Relaxed crystal structures

LiMgOF (Pnma), relaxed in r2SCAN:
{"group": "Pnma", "cell": {"a": 9.96, "b": 3, "c": 5.012}, "sites": [["Mg", "4c", 0.1185, 0.25, 0.069], ["Li", "4c", 0.9203, 0.25, 0.4062], ["O", "4c", 0.9845, 0.25, 0.7598], ["F", "4c", 0.7689, 0.25, 0.1375]]}

LiF (P63/mmc), relaxed in r2SCAN:
{"group": "P6_3/mmc", "cell": {"a": 2.798, "c": 9.397}, "sites": [["Li", "4f", "1/3", "2/3", 0.6225], ["F", "2a", 0, 0, 0], ["F", "2c", "1/3", "2/3", 0.25]]}

LiF (Pnma), relaxed in r2SCAN:
{"group": "Pnma", "cell": {"a": 4.996, "b": 2.848, "c": 9.606}, "sites": [["F", "4c", 0.0812, 0.25, 0.1238], ["F", "4c", 0.4053, 0.25, 0.8852], ["Li", "4c", 0.0887, 0.25, 0.7814], ["Li", "4c", 0.2362, 0.25, 0.5029]]}

NaLiF2 (Pnma), relaxed in r2SCAN:
{"group": "Pnma", "cell": {"a": 5.311, "b": 3.06, "c": 10.109}, "sites": [["Na", "4c", 0.1107, 0.25, 0.1381], ["Li", "4c", 0.3911, 0.25, 0.8876], ["F", "4c", 0.1298, 0.25, 0.7504], ["F", "4c", 0.2241, 0.25, 0.4808]]}

LiF (Pnma), relaxed in r2SCAN:
{"group": "Pnma", "cell": {"a": 5.124, "b": 2.829, "c": 9.662}, "sites": [["Li", "4c", 0.0774, 0.25, 0.1232], ["Li", "4c", 0.3879, 0.25, 0.886], ["F", "4c", 0.0787, 0.25, 0.7757], ["F", "4c", 0.2398, 0.25, 0.5017]]}

LiF (Pnma), relaxed in r2SCAN:
{"group": "Pnma", "cell": {"a": 12.644, "b": 3.117, "c": 4.249}, "sites": [["Li", "4c", 0.0744, 0.25, 0.0883], ["Li", "4c", 0.8109, 0.25, 0.4086], ["F", "4c", 0.927, 0.25, 0.1498], ["F", "4c", 0.1902, 0.25, 0.3492]]}

LiF (P63/mmc), relaxed in r2SCAN:
{"group": "P6_3/mmc", "cell": {"a": 2.794, "c": 9.622}, "sites": [["Li", "2a", 0, 0, 0], ["Li", "2c", "1/3", "2/3", 0.25], ["F", "4f", "1/3", "2/3", 0.6202]]}
